Relaxed structures: Pnma PbBi2S4(001) on Fd-3m Ge(100)

1 cell of PbBi2S4(001) on 3 of Ge(100), with [010] along [011]; the film is strained by +2.1% and −2.0% in the plane and +0.5% along its normal. The learned potential PET-MAD placed the film on the substrate, for up to three pairs of terminations. DFT then relaxed up to 6 Å on each side of the interface, with the rest of the substrate held and the rest of the film rigid, and the same atoms of each slab alone.

The interface (16 Bi, 48 Ge, 6 H, 8 Pb and 32 S atoms), relaxed in r2SCAN+rVV10:
110
Lattice="4.0008 0 0 0 12.0024 0 0 0 67.2" pbc="T T F"
H 1.194 2.016 7.666
H 2.812 2.007 7.671
H 1.194 6.016 7.666
H 2.812 6.008 7.671
H 1.194 10.017 7.666
H 2.812 10.009 7.671
Ge 0.005 2.009 8.61
Ge 0.005 6.01 8.61
Ge 0.005 10.011 8.61
Ge 0.003 0.008 9.987
Ge 0.003 4.009 9.987
Ge 0.003 8.01 9.987
Ge 2.004 0.005 11.396
Ge 2.004 4.005 11.396
Ge 2.004 8.006 11.396
Ge 2.001 2.004 12.818
Ge 2.001 6.005 12.818
Ge 2.001 10.006 12.818
Ge 0 2 14.234
Ge 0 6.001 14.234
Ge 0 10.002 14.234
Ge 0 0 15.649
Ge 0 4.001 15.649
Ge 0 8.002 15.649
Ge 2 0 17.063
Ge 2 4.001 17.063
Ge 2 8.002 17.063
Ge 2 2 18.478
Ge 2 6.001 18.478
Ge 2 10.002 18.478
Ge 0 2 19.892
Ge 0 6.001 19.892
Ge 0 10.002 19.892
Ge 0 0 21.307
Ge 0 4.001 21.307
Ge 0 8.002 21.307
Ge 2 0 22.721
Ge 2 4.001 22.721
Ge 2 8.002 22.721
Ge 2 2 24.136
Ge 2 6.001 24.136
Ge 2 10.002 24.136
Ge 0.016 5.974 25.541
Ge 4 1.98 25.576
Ge 3.987 10.027 25.558
Ge 3.982 7.986 26.903
Ge 3.855 -0.001 27.042
Ge 0.142 3.99 26.994
Ge 1.979 8.046 28.294
Ge 2.181 3.972 28.444
Ge 1.821 11.969 28.516
Ge 2.001 6.074 29.763
Ge 1.832 9.906 29.849
Ge 2.562 1.94 29.869
S 3.968 6.353 30.959
S 1.47 2.973 31.69
Pb 3.822 9.281 32.025
Bi 3.547 1.266 32.563
Bi 1.847 5.49 32.982
S 1.556 11.358 33.047
S 1.776 7.951 34.114
S 3.791 4.56 34.616
S 3.708 1.124 35.627
Bi 1.675 11.337 35.893
Bi 3.777 7.22 36.003
Pb 1.764 3.448 36.64
S 3.763 9.54 37.313
S 1.763 6.157 37.541
S 1.763 0.155 38.583
S 3.764 3.534 38.815
Pb 1.765 9.451 39.485
Bi 3.763 1.213 40.135
Bi 1.761 5.242 40.215
S 3.764 7.08 40.393
S 3.762 10.518 41.494
S 1.763 2.248 41.922
S 1.762 5.684 43.041
Bi 3.761 7.52 43.215
Bi 1.762 11.544 43.287
Pb 3.763 3.309 43.938
S 1.762 9.232 44.616
S 3.763 0.602 44.839
S 3.764 6.593 45.887
S 1.762 3.22 46.105
Pb 3.761 9.306 46.784
Bi 1.765 5.539 47.438
Bi 3.764 1.515 47.509
S 1.763 11.683 47.684
S 1.763 8.24 48.798
S 3.763 4.511 49.237
S 3.764 1.082 50.338
Bi 1.764 11.249 50.512
Bi 3.764 7.22 50.596
Pb 1.764 3.448 51.243
S 3.763 9.54 51.916
S 1.763 6.157 52.144
S 1.763 0.155 53.186
S 3.764 3.534 53.418
Pb 1.765 9.451 54.087
Bi 3.761 1.241 54.634
S 3.763 7.106 54.921
Bi 1.764 5.319 55.029
S 3.762 10.417 56.053
S 1.761 2.472 56.483
S 1.763 5.869 57.715
Bi 3.763 7.95 57.651
Bi 1.762 11.537 58.003
Pb 3.762 3.213 58.275
S 1.76 9.226 59.168
S 3.761 0.675 59.426

The strained slab of Pnma PbBi2S4(001) alone (16 Bi, 8 Pb and 32 S atoms), relaxed in r2SCAN+rVV10:
56
Lattice="4.0008 0 0 0 12.0024 0 0 0 43.2" pbc="T T F"
S 3.771 6.652 7.544
S 1.771 3.184 7.815
Pb 3.772 9.203 8.699
Bi 1.771 5.515 8.956
Bi 3.771 1.922 9.332
S 1.772 11.827 9.255
S 1.771 8.446 10.486
S 3.771 4.383 10.91
Bi 1.772 11.287 11.966
S 3.772 1.09 12.063
Bi 3.772 7.215 12.332
Pb 1.772 3.422 12.876
S 3.772 9.514 13.55
S 1.772 6.131 13.778
S 1.772 0.129 14.819
S 3.772 3.507 15.051
Pb 1.773 9.425 15.721
Bi 3.772 1.187 16.371
Bi 1.77 5.216 16.451
S 3.772 7.054 16.629
S 3.771 10.492 17.731
S 1.772 2.222 18.158
S 1.77 5.658 19.277
Bi 3.77 7.494 19.452
Bi 1.77 11.518 19.524
Pb 3.771 3.283 20.174
S 1.77 9.206 20.852
S 3.771 0.576 21.075
S 3.772 6.567 22.123
S 1.771 3.194 22.341
Pb 3.769 9.28 23.02
Bi 3.773 1.488 23.745
Bi 1.774 5.512 23.674
S 1.771 11.656 23.92
S 1.771 8.214 25.034
S 3.772 4.485 25.474
S 3.773 1.056 26.574
Bi 1.772 11.223 26.748
Bi 3.772 7.194 26.832
Pb 1.772 3.422 27.479
S 3.772 9.514 28.152
S 1.772 6.131 28.381
S 1.772 0.129 29.422
S 3.772 3.507 29.654
Pb 1.773 9.425 30.324
Bi 3.769 1.215 30.871
S 3.772 7.08 31.157
Bi 1.773 5.293 31.265
S 3.77 10.391 32.29
S 1.769 2.446 32.719
Bi 3.772 7.924 33.888
S 1.771 5.843 33.952
Bi 1.77 11.511 34.239
Pb 3.771 3.187 34.512
S 1.768 9.2 35.404
S 3.77 0.649 35.662
